Relaxed point defects in Zr3Sn7O20 (P2/m)

Each is one defect in a periodic cell, named by the atoms that it adds and removes. Nearby atoms may have rearranged, and its site needn't be the most stable one. Unless it was free, the lattice is the bulk crystal's, which may come from another functional.

One O vacancy (O119Sn42Zr18, charge +2), loosely relaxed in r2SCAN:
179
Lattice="-0.0108 0 -9.6037 0 -9.6353 0 -24.0119 0 -0.1109" pbc="T T T"
Zr -24.016 -6.43 -9.707
Zr -19.168 -6.415 -9.679
Zr -24.016 -3.202 -9.708
Zr -19.168 -3.219 -9.679
Zr -19.152 0.001 -9.681
Sn -14.362 -6.423 -9.634
Sn -14.362 -3.21 -9.634
Sn -14.363 0.001 -9.636
O -20.197 -8.054 -8.728
O -15.313 -8.03 -8.723
O -10.578 -8.029 -8.735
O -5.791 -8.029 -8.701
O -20.136 -4.817 -8.738
O -15.314 -4.817 -8.721
O -10.58 -4.817 -8.735
O -5.79 -4.817 -8.699
O -0.915 -4.815 -8.655
O -20.196 -1.58 -8.727
O -15.313 -1.603 -8.722
O -10.578 -1.605 -8.735
O -5.791 -1.604 -8.701
O -0.876 -8.083 -8.624
O -0.876 -1.55 -8.625
O -3.311 -9.634 -8.213
O -22.499 -6.444 -8.203
O -17.706 -6.424 -8.172
O -12.94 -6.423 -8.166
O -8.209 -6.422 -8.221
O -3.313 -6.434 -8.207
O -22.499 -3.189 -8.204
O -17.706 -3.209 -8.172
O -12.94 -3.211 -8.166
O -8.209 -3.213 -8.221
O -3.313 -3.199 -8.206
O -17.695 0.001 -8.18
O -12.939 0.001 -8.167
O -8.21 0 -8.223
Sn -16.743 -8.029 -7.253
Sn -7.31 -8.028 -7.284
Sn -21.604 -4.816 -7.305
Sn -7.306 -4.817 -7.279
Sn -16.743 -1.604 -7.253
Sn -7.31 -1.606 -7.284
Sn -12.007 -8.029 -7.249
Sn -2.433 -8.032 -7.224
Sn -21.46 -7.884 -7.156
Sn -16.742 -4.816 -7.249
Sn -12.007 -4.817 -7.249
Sn -2.44 -4.817 -7.24
Sn -21.46 -1.75 -7.156
Sn -12.007 -1.604 -7.249
Sn -2.433 -1.601 -7.225
O -6.369 -6.425 -6.351
O -6.369 -3.209 -6.351
O -20.752 0.001 -6.436
O -6.372 0.001 -6.355
O -15.854 -9.634 -6.296
O -11.091 -9.634 -6.326
O -1.506 -9.634 -6.27
O -15.845 -6.427 -6.303
O -11.092 -6.423 -6.325
O -1.491 -6.42 -6.293
O -20.611 -6.319 -6.291
O -20.61 -3.314 -6.291
O -15.845 -3.205 -6.303
O -11.092 -3.21 -6.325
O -1.492 -3.212 -6.293
O -23.056 -8.056 -5.918
O -23.064 -4.816 -5.857
O -23.057 -1.577 -5.918
O -18.264 -8.034 -5.828
O -13.466 -8.029 -5.784
O -8.727 -8.028 -5.794
O -3.917 -8.026 -5.806
O -18.188 -4.817 -5.767
O -13.467 -4.816 -5.785
O -8.726 -4.817 -5.792
O -3.928 -4.817 -5.829
O -18.264 -1.6 -5.828
O -13.466 -1.604 -5.784
O -8.727 -1.605 -5.794
O -3.917 -1.608 -5.807
Sn -14.374 -9.634 -4.853
Sn -14.375 -6.423 -4.854
Sn -9.648 -6.423 -4.858
Zr -4.894 -6.416 -4.878
Sn -14.375 -3.21 -4.853
Sn -9.649 -3.211 -4.858
Zr -4.893 -3.217 -4.879
Sn -9.648 0.001 -4.858
Zr -4.904 0.001 -4.883
Zr -0.03 -9.634 -4.795
Zr -19.092 -6.41 -4.8
Zr -0.018 -6.414 -4.81
Zr -19.092 -3.224 -4.8
Zr -0.018 -3.219 -4.81
Zr -19.112 0.001 -4.82
O -20.144 -8.035 -3.968
O -20.144 -1.599 -3.968
O -15.312 -8.03 -3.922
O -10.569 -8.029 -3.93
O -5.79 -8.024 -3.902
O -0.952 -8.023 -3.879
O -20.08 -4.816 -3.883
O -15.311 -4.817 -3.923
O -10.571 -4.817 -3.93
O -5.809 -4.817 -3.917
O -0.929 -4.816 -3.857
O -15.312 -1.603 -3.921
O -10.569 -1.605 -3.93
O -5.79 -1.61 -3.902
O -0.953 -1.609 -3.879
O -3.368 -9.634 -3.424
O -22.533 -6.434 -3.422
O -12.946 -6.424 -3.377
O -8.194 -6.424 -3.404
O -3.351 -6.376 -3.405
O -3.351 -3.256 -3.404
O -22.534 -3.199 -3.421
O -12.946 -3.211 -3.377
O -8.194 -3.21 -3.404
O -22.553 0.001 -3.408
O -17.676 0.001 -3.358
O -12.945 0.001 -3.377
O -8.187 0 -3.409
O -17.651 -6.43 -3.332
O -17.651 -3.204 -3.332
Sn -21.585 -8.034 -2.486
Sn -12.014 -8.029 -2.459
Sn -7.284 -8.028 -2.463
Sn -2.512 -7.994 -2.507
Sn -21.591 -4.816 -2.491
Sn -12.015 -4.817 -2.459
Sn -7.287 -4.817 -2.465
Sn -21.585 -1.599 -2.486
Sn -12.014 -1.605 -2.459
Sn -7.284 -1.606 -2.463
Sn -2.512 -1.638 -2.507
Sn -16.7 -8.029 -2.416
Sn -16.693 -4.816 -2.414
Sn -2.414 -4.816 -2.406
Sn -16.7 -1.604 -2.416
O -20.629 -9.634 -1.574
O -1.573 -9.634 -1.59
O -15.824 -9.634 -1.485
O -1.478 -6.459 -1.488
O -20.665 -6.43 -1.549
O -15.814 -6.424 -1.479
O -11.097 -6.423 -1.533
O -6.344 -6.42 -1.533
O -20.665 -3.203 -1.548
O -15.814 -3.209 -1.478
O -11.097 -3.211 -1.533
O -6.344 -3.214 -1.532
O -1.476 -3.173 -1.49
O -11.095 0.001 -1.535
O -6.349 0.001 -1.532
O -23.022 -8.087 -0.982
O -18.226 -8.027 -0.996
O -13.456 -8.03 -0.977
O -8.723 -8.028 -0.994
O -3.91 -8.029 -1.017
O -23.051 -4.817 -1.026
O -18.226 -4.817 -1.004
O -13.455 -4.817 -0.975
O -8.725 -4.817 -0.994
O -3.883 -4.816 -0.983
O -18.226 -1.607 -0.996
O -13.456 -1.603 -0.977
O -8.723 -1.606 -0.994
O -3.91 -1.605 -1.017
O -23.022 -1.544 -0.981
Zr -0.221 -9.634 -0.216
Zr -4.866 -9.634 -0.053
Sn -9.656 -6.423 -0.07
Sn -9.655 -3.211 -0.07
Sn -9.655 0.001 -0.072
Zr -4.862 -6.422 -0.049
Zr -4.862 -3.211 -0.048

One Zr vacancy (O120Sn42Zr17, charge -4), loosely relaxed in r2SCAN:
179
Lattice="-0.0108 0 -9.6037 0 -9.6353 0 -24.0119 0 -0.1109" pbc="T T T"
Sn -14.389 -6.422 -9.654
Sn -14.388 -3.212 -9.654
Zr -19.235 0.001 -9.674
Sn -14.385 0.001 -9.655
Zr -0.011 -6.575 -9.603
Zr -4.847 -6.423 -9.612
Zr -4.847 -3.213 -9.611
Zr -0.013 -3.06 -9.603
O -10.602 -8.028 -8.753
O -10.601 -4.818 -8.751
O -10.602 -1.607 -8.753
O -20.026 -8.001 -8.701
O -15.288 -8.03 -8.725
O -5.858 -8.043 -8.719
O -20.051 -4.817 -8.713
O -15.287 -4.817 -8.723
O -5.891 -4.818 -8.731
O -20.026 -1.632 -8.702
O -15.288 -1.605 -8.725
O -5.858 -1.592 -8.719
O -0.94 -4.817 -8.65
O -1.036 -7.842 -8.548
O -1.037 -1.791 -8.549
O -22.449 -6.411 -8.256
O -22.45 -3.224 -8.256
O -22.383 0.001 -8.273
O -17.644 -9.634 -8.193
O -17.629 -6.419 -8.203
O -12.944 -6.424 -8.175
O -8.255 -6.426 -8.167
O -17.629 -3.214 -8.203
O -12.944 -3.211 -8.175
O -8.255 -3.211 -8.167
O -12.943 0 -8.175
O -8.258 -0.001 -8.17
O -3.466 -6.397 -8.107
O -3.466 -3.239 -8.107
O -3.439 0 -8.125
Sn -21.64 -8.056 -7.344
Sn -16.763 -8.027 -7.26
Sn -12.012 -8.03 -7.259
Sn -7.273 -8.031 -7.258
Sn -21.605 -4.817 -7.312
Sn -16.762 -4.817 -7.254
Sn -12.013 -4.818 -7.26
Sn -2.377 -4.818 -7.254
Sn -21.641 -1.579 -7.345
Sn -16.763 -1.606 -7.26
Sn -12.012 -1.605 -7.259
Sn -7.273 -1.605 -7.258
Sn -2.421 -8.035 -7.208
Sn -7.279 -4.818 -7.248
Sn -2.421 -1.601 -7.209
O -20.656 -6.435 -6.35
O -20.656 -3.198 -6.351
O -15.788 -9.634 -6.34
O -15.783 -6.421 -6.34
O -11.085 -6.423 -6.339
O -6.387 -6.423 -6.317
O -15.783 -3.211 -6.34
O -11.085 -3.211 -6.339
O -6.387 -3.213 -6.317
O -20.615 0.001 -6.317
O -11.083 0 -6.34
O -6.407 0 -6.311
O -1.607 -6.399 -6.161
O -1.609 -3.236 -6.16
O -1.587 0 -6.183
O -23.094 -8.022 -5.871
O -23.111 -4.817 -5.905
O -23.094 -1.612 -5.871
O -18.182 -8.015 -5.797
O -13.428 -8.03 -5.769
O -8.741 -8.028 -5.788
O -3.97 -8.036 -5.815
O -18.201 -4.817 -5.805
O -13.427 -4.817 -5.768
O -8.743 -4.818 -5.784
O -3.953 -4.819 -5.802
O -18.182 -1.617 -5.797
O -13.428 -1.604 -5.769
O -8.741 -1.608 -5.788
O -3.97 -1.6 -5.815
Zr -19.223 -6.419 -4.87
Sn -14.379 -6.423 -4.858
Sn -9.643 -6.424 -4.856
Zr -19.223 -3.214 -4.87
Sn -14.379 -3.211 -4.858
Sn -9.643 -3.211 -4.856
Zr -19.186 0.001 -4.886
Sn -14.383 0.001 -4.856
Sn -9.638 0 -4.859
Zr -4.799 -6.42 -4.844
Zr -0.006 -6.423 -4.802
Zr -4.799 -3.216 -4.845
Zr -0.006 -3.211 -4.802
Zr -4.837 -0.001 -4.828
Zr -0.005 0 -4.803
O -20.052 -8.034 -3.9
O -15.281 -8.027 -3.927
O -10.594 -8.031 -3.946
O -5.84 -8.017 -3.918
O -20.07 -4.816 -3.913
O -15.28 -4.817 -3.93
O -10.595 -4.818 -3.947
O -5.822 -4.818 -3.909
O -20.053 -1.599 -3.9
O -15.281 -1.607 -3.927
O -10.594 -1.605 -3.946
O -5.84 -1.62 -3.918
O -0.927 -8.023 -3.843
O -0.911 -4.818 -3.808
O -0.927 -1.611 -3.843
O -22.414 -6.399 -3.554
O -22.415 -3.236 -3.553
O -22.436 0 -3.531
O -17.615 -9.634 -3.403
O -17.635 -6.422 -3.397
O -12.938 -6.424 -3.376
O -8.239 -6.424 -3.375
O -3.366 -6.437 -3.364
O -17.635 -3.211 -3.397
O -12.938 -3.212 -3.376
O -8.239 -3.214 -3.375
O -3.366 -3.2 -3.365
O -12.94 0 -3.375
O -8.234 -0.001 -3.375
O -3.406 -0.001 -3.399
Sn -21.601 -8.034 -2.507
Sn -16.748 -8.03 -2.457
Sn -12.01 -8.03 -2.455
Sn -7.258 -8.029 -2.455
Sn -21.645 -4.817 -2.461
Sn -16.743 -4.816 -2.467
Sn -12.009 -4.817 -2.455
Sn -7.26 -4.818 -2.461
Sn -21.602 -1.601 -2.507
Sn -16.748 -1.604 -2.457
Sn -12.01 -1.605 -2.455
Sn -7.259 -1.608 -2.455
Sn -2.382 -8.056 -2.37
Sn -2.418 -4.818 -2.402
Sn -2.382 -1.579 -2.37
O -20.557 -6.396 -1.607
O -20.557 -3.238 -1.607
O -20.583 0.001 -1.59
O -15.764 -9.634 -1.545
O -15.767 -6.424 -1.548
O -11.078 -6.424 -1.54
O -6.394 -6.421 -1.511
O -1.571 -6.411 -1.459
O -15.767 -3.209 -1.548
O -11.078 -3.211 -1.54
O -6.394 -3.215 -1.511
O -1.572 -3.225 -1.459
O -11.08 0 -1.539
O -6.378 -0.001 -1.521
O -1.641 0 -1.44
O -22.984 -7.843 -1.166
O -22.985 -1.793 -1.166
O -23.082 -4.817 -1.064
O -18.164 -8.042 -0.996
O -13.42 -8.027 -0.961
O -8.734 -8.03 -0.99
O -3.997 -8.002 -1.014
O -18.132 -4.817 -0.984
O -13.422 -4.817 -0.963
O -8.736 -4.818 -0.991
O -3.972 -4.818 -1.002
O -18.164 -1.592 -0.996
O -13.42 -1.607 -0.961
O -8.734 -1.605 -0.99
O -3.997 -1.634 -1.014
Zr -19.175 -6.422 -0.103
Sn -9.633 -6.423 -0.06
Zr -19.175 -3.212 -0.103
Sn -9.633 -3.213 -0.06
Sn -9.637 0 -0.06
Zr -4.786 -0.001 -0.042

One Zr vacancy (O120Sn42Zr17, charge -3, atomic moments summing to 0.8 μB), loosely relaxed in r2SCAN:
179
Lattice="-0.0108 0 -9.6037 0 -9.6353 0 -24.0119 0 -0.1109" pbc="T T T"
Sn -14.388 -6.422 -9.656
Sn -14.387 -3.213 -9.656
Zr -19.209 0 -9.684
Sn -14.384 0 -9.658
Zr -4.848 -6.423 -9.619
Zr -4.848 -3.212 -9.619
O -20.049 -8.016 -8.716
O -15.292 -8.03 -8.73
O -10.597 -8.028 -8.749
O -5.851 -8.036 -8.711
O -20.062 -4.817 -8.716
O -15.293 -4.818 -8.728
O -10.596 -4.818 -8.748
O -5.868 -4.817 -8.721
O -0.942 -4.817 -8.651
O -20.049 -1.619 -8.716
O -15.292 -1.605 -8.73
O -10.597 -1.607 -8.749
O -5.85 -1.599 -8.711
O -1.033 -7.845 -8.548
O -1.029 -1.786 -8.546
O -22.461 -6.412 -8.254
O -22.461 -3.224 -8.254
O -22.43 0 -8.264
O -17.639 -6.422 -8.203
O -12.945 -6.424 -8.176
O -8.244 -6.425 -8.17
O -17.639 -3.213 -8.203
O -12.945 -3.212 -8.176
O -8.244 -3.211 -8.17
O -17.649 0 -8.195
O -12.944 0 -8.177
O -8.247 -0.001 -8.172
O -3.448 -6.403 -8.115
O -3.446 -3.231 -8.115
O -3.427 0.001 -8.127
Sn -21.632 -8.05 -7.338
Sn -16.755 -8.028 -7.262
Sn -12.013 -8.03 -7.259
Sn -7.277 -8.03 -7.252
Sn -21.603 -4.817 -7.309
Sn -16.759 -4.817 -7.257
Sn -12.014 -4.818 -7.259
Sn -21.632 -1.585 -7.338
Sn -16.755 -1.607 -7.263
Sn -12.013 -1.605 -7.259
Sn -7.277 -1.606 -7.252
Sn -2.438 -8.034 -7.2
Sn -7.278 -4.818 -7.249
Sn -2.387 -4.817 -7.25
Sn -2.437 -1.6 -7.199
O -20.659 -6.435 -6.353
O -20.659 -3.2 -6.353
O -15.789 -6.421 -6.339
O -11.083 -6.423 -6.339
O -6.38 -6.423 -6.315
O -15.789 -3.213 -6.339
O -11.083 -3.211 -6.339
O -6.38 -3.213 -6.315
O -20.628 0 -6.33
O -15.794 0.001 -6.337
O -11.082 0 -6.34
O -6.395 0 -6.31
O -1.579 -9.634 -6.197
O -1.59 -6.405 -6.182
O -1.591 -3.228 -6.181
O -23.094 -8.025 -5.873
O -23.102 -4.817 -5.894
O -23.095 -1.61 -5.874
O -18.188 -8.016 -5.808
O -13.432 -8.03 -5.771
O -8.737 -8.028 -5.784
O -3.966 -8.037 -5.801
O -18.206 -4.817 -5.812
O -13.43 -4.817 -5.77
O -8.736 -4.818 -5.782
O -3.942 -4.818 -5.797
O -18.188 -1.618 -5.808
O -13.432 -1.605 -5.771
O -8.737 -1.607 -5.784
O -3.966 -1.598 -5.801
Zr -19.21 -6.418 -4.875
Sn -14.378 -6.423 -4.858
Sn -9.644 -6.423 -4.856
Zr -19.21 -3.216 -4.875
Sn -14.378 -3.212 -4.858
Sn -9.644 -3.212 -4.857
Zr -19.175 0 -4.899
Sn -14.38 0 -4.856
Sn -9.642 0 -4.858
Zr -4.812 -6.419 -4.84
Zr -0.006 -6.423 -4.802
Zr -4.812 -3.216 -4.84
Zr -0.004 -3.211 -4.802
Zr -4.847 0 -4.815
Zr -0.005 0 -4.802
O -20.056 -8.036 -3.914
O -15.285 -8.028 -3.931
O -10.59 -8.03 -3.943
O -5.834 -8.016 -3.907
O -20.08 -4.817 -3.918
O -15.286 -4.818 -3.932
O -10.591 -4.818 -3.944
O -5.817 -4.818 -3.902
O -20.057 -1.598 -3.914
O -15.285 -1.607 -3.931
O -10.59 -1.605 -3.943
O -5.834 -1.619 -3.907
O -0.928 -8.026 -3.841
O -0.921 -4.818 -3.821
O -0.929 -1.609 -3.841
O -22.431 -6.406 -3.534
O -22.433 -3.229 -3.531
O -22.443 0 -3.518
O -17.642 -6.422 -3.399
O -12.938 -6.424 -3.376
O -8.233 -6.422 -3.375
O -3.363 -6.435 -3.362
O -17.642 -3.213 -3.399
O -12.938 -3.212 -3.376
O -8.233 -3.214 -3.375
O -3.363 -3.2 -3.362
O -17.627 0 -3.404
O -12.94 0 -3.375
O -8.228 0 -3.377
O -3.395 0 -3.385
Sn -21.585 -8.034 -2.516
Sn -16.745 -8.03 -2.462
Sn -12.009 -8.03 -2.455
Sn -7.267 -8.028 -2.452
Sn -21.635 -4.817 -2.465
Sn -16.744 -4.817 -2.466
Sn -12.009 -4.818 -2.455
Sn -7.263 -4.818 -2.457
Sn -21.585 -1.6 -2.515
Sn -16.745 -1.605 -2.462
Sn -12.009 -1.605 -2.455
Sn -7.267 -1.607 -2.452
Sn -2.39 -8.05 -2.377
Sn -2.419 -4.817 -2.405
Sn -2.39 -1.585 -2.377
O -20.576 -6.404 -1.599
O -20.576 -3.231 -1.599
O -20.596 0.001 -1.588
O -15.778 -6.424 -1.544
O -11.076 -6.423 -1.539
O -6.383 -6.422 -1.511
O -1.562 -6.412 -1.46
O -15.778 -3.21 -1.544
O -11.076 -3.211 -1.539
O -6.383 -3.213 -1.511
O -1.562 -3.222 -1.461
O -15.775 0.001 -1.543
O -11.078 0 -1.538
O -6.374 0 -1.519
O -1.59 0 -1.45
O -22.993 -7.845 -1.17
O -22.992 -1.786 -1.166
O -23.081 -4.818 -1.064
O -18.172 -8.036 -1.004
O -13.425 -8.028 -0.965
O -8.73 -8.03 -0.985
O -3.972 -8.016 -0.998
O -18.154 -4.818 -0.994
O -13.426 -4.817 -0.966
O -8.729 -4.818 -0.986
O -3.961 -4.818 -0.999
O -18.172 -1.599 -1.004
O -13.425 -1.607 -0.965
O -8.73 -1.605 -0.985
O -3.973 -1.619 -0.999
Zr -19.174 -6.423 -0.096
Sn -9.635 -6.422 -0.058
Zr -19.174 -3.212 -0.096
Sn -9.635 -3.213 -0.058
Sn -9.638 0 -0.056
Zr 0.001 -6.55 0
Zr -0.001 -3.085 0
Zr -4.814 0 -0.031

One Sn vacancy (O120Sn41Zr18, charge -4), loosely relaxed in r2SCAN:
179
Lattice="-0.0108 0 -9.6037 0 -9.6353 0 -24.0119 0 -0.1109" pbc="T T T"
Zr -23.949 -9.632 -9.661
Sn -14.4 -9.633 -9.657
Zr -23.949 -6.426 -9.661
Sn -14.401 -6.422 -9.656
Zr -23.987 -3.211 -9.701
Sn -14.4 -3.211 -9.657
Zr -19.253 -9.593 -9.596
Zr -19.253 -6.463 -9.596
O -20.006 -8.028 -8.732
O -15.277 -8.028 -8.708
O -10.581 -8.029 -8.741
O -5.842 -8.029 -8.728
O -1.005 -8.029 -8.679
O -20.062 -4.774 -8.714
O -15.272 -4.817 -8.708
O -10.581 -4.817 -8.741
O -5.843 -4.822 -8.726
O -1.054 -4.786 -8.72
O -20.063 -1.646 -8.715
O -15.271 -1.604 -8.709
O -10.581 -1.606 -8.741
O -5.844 -1.601 -8.725
O -1.055 -1.637 -8.721
O -22.609 -6.166 -8.344
O -22.518 -3.213 -8.255
O -22.612 -0.259 -8.343
O -12.928 -9.634 -8.188
O -3.417 -9.629 -8.155
O -17.624 -6.411 -8.183
O -12.929 -6.423 -8.187
O -8.23 -6.424 -8.181
O -3.417 -6.429 -8.155
O -17.615 -3.21 -8.196
O -12.928 -3.211 -8.188
O -8.227 -3.212 -8.183
O -17.624 -0.009 -8.183
O -8.23 0 -8.181
O -3.439 -3.211 -8.144
Sn -12.024 -8.029 -7.26
Sn -7.27 -8.029 -7.262
Sn -21.593 -4.84 -7.291
Sn -12.024 -4.818 -7.26
Sn -7.269 -4.818 -7.261
Sn -21.594 -1.586 -7.293
Sn -12.023 -1.604 -7.261
Sn -7.271 -1.605 -7.26
Sn -16.766 -8.027 -7.245
Sn -2.413 -8.029 -7.227
Sn -16.752 -4.813 -7.237
Sn -2.428 -4.814 -7.238
Sn -16.749 -1.606 -7.238
Sn -2.428 -1.608 -7.238
O -11.067 -6.423 -6.353
O -15.74 -3.21 -6.353
O -11.069 -3.211 -6.351
O -11.068 0.001 -6.352
O -15.761 -9.629 -6.341
O -15.761 -6.425 -6.341
O -6.37 -6.424 -6.328
O -1.562 -6.411 -6.281
O -20.673 -3.212 -6.329
O -6.37 -3.211 -6.329
O -1.569 -3.211 -6.27
O -6.371 0.001 -6.328
O -1.562 -0.011 -6.281
O -20.589 -6.17 -6.234
O -20.59 -0.254 -6.236
O -23.196 -8.029 -5.858
O -23.13 -4.774 -5.869
O -23.129 -1.649 -5.869
O -18.181 -8.028 -5.796
O -13.409 -8.028 -5.753
O -8.721 -8.029 -5.786
O -3.945 -8.03 -5.804
O -18.131 -4.786 -5.756
O -13.408 -4.819 -5.754
O -8.72 -4.817 -5.786
O -3.951 -4.819 -5.808
O -18.13 -1.635 -5.757
O -13.409 -1.602 -5.754
O -8.721 -1.605 -5.786
O -3.951 -1.604 -5.808
Zr -23.936 -9.596 -4.989
Zr -23.936 -6.462 -4.988
Zr -19.242 -9.632 -4.925
Zr -19.241 -6.424 -4.923
Sn -9.648 -6.423 -4.866
Zr -19.199 -3.21 -4.882
Sn -9.648 -3.212 -4.866
Sn -9.649 0.001 -4.866
Sn -14.386 -9.633 -4.84
Sn -14.386 -6.423 -4.84
Zr -4.825 -6.424 -4.834
Sn -14.378 -3.211 -4.842
Zr -4.825 -3.211 -4.835
Zr -0.022 -3.211 -4.774
Zr -4.826 0.001 -4.833
O -20.066 -8.029 -3.863
O -15.259 -8.028 -3.903
O -10.576 -8.029 -3.94
O -5.837 -8.029 -3.923
O -0.977 -8.03 -3.857
O -15.255 -4.813 -3.904
O -10.575 -4.818 -3.94
O -5.832 -4.816 -3.92
O -0.989 -4.828 -3.867
O -15.255 -1.608 -3.904
O -10.575 -1.605 -3.94
O -5.833 -1.607 -3.919
O -0.99 -1.595 -3.867
O -20.023 -4.786 -3.815
O -20.025 -1.634 -3.816
O -22.477 -6.419 -3.469
O -22.481 -3.211 -3.476
O -22.478 -0.003 -3.469
O -3.405 -9.633 -3.353
O -17.606 -6.416 -3.415
O -12.913 -6.423 -3.378
O -8.228 -6.424 -3.386
O -3.405 -6.427 -3.354
O -17.614 -3.211 -3.397
O -12.909 -3.211 -3.38
O -8.227 -3.212 -3.387
O -3.397 -3.212 -3.358
O -17.606 -0.005 -3.415
O -12.913 0.001 -3.378
O -8.228 0 -3.386
Sn -21.589 -8.029 -2.49
Sn -16.785 -8.028 -2.461
Sn -12.011 -8.029 -2.452
Sn -7.273 -8.03 -2.465
Sn -21.589 -4.814 -2.489
Sn -16.771 -4.824 -2.456
Sn -12.01 -4.817 -2.451
Sn -7.272 -4.818 -2.466
Sn -21.589 -1.606 -2.49
Sn -16.771 -1.597 -2.457
Sn -12.01 -1.604 -2.451
Sn -7.274 -1.605 -2.465
Sn -2.384 -8.03 -2.414
Sn -2.397 -4.825 -2.416
Sn -2.397 -1.599 -2.415
O -15.766 -9.63 -1.541
O -11.058 -9.634 -1.543
O -20.705 -6.418 -1.509
O -15.766 -6.426 -1.541
O -11.057 -6.423 -1.543
O -6.37 -6.424 -1.534
O -20.702 -3.21 -1.501
O -15.774 -3.21 -1.536
O -11.057 -3.211 -1.543
O -6.376 -3.211 -1.531
O -1.56 -3.212 -1.466
O -20.705 -0.003 -1.509
O -6.371 0 -1.533
O -1.572 -6.419 -1.447
O -1.572 -0.005 -1.446
O -23.16 -4.789 -1.166
O -23.16 -1.633 -1.166
O -23.116 -8.029 -1.117
O -18.194 -8.028 -1.013
O -13.404 -8.028 -0.95
O -8.714 -8.029 -0.981
O -3.954 -8.03 -1.012
O -18.184 -4.826 -1.004
O -13.407 -4.816 -0.954
O -8.714 -4.818 -0.982
O -3.956 -4.812 -1.01
O -18.184 -1.593 -1.004
O -13.408 -1.605 -0.955
O -8.715 -1.605 -0.982
O -3.956 -1.611 -1.009
Zr -4.826 -9.634 -0.05
Sn -9.637 -6.423 -0.056
Zr -4.825 -6.425 -0.051
Zr -19.143 -3.21 -0.095
Sn -9.636 -3.212 -0.057
Sn -9.638 0.001 -0.056
Zr -4.838 -3.211 -0.046
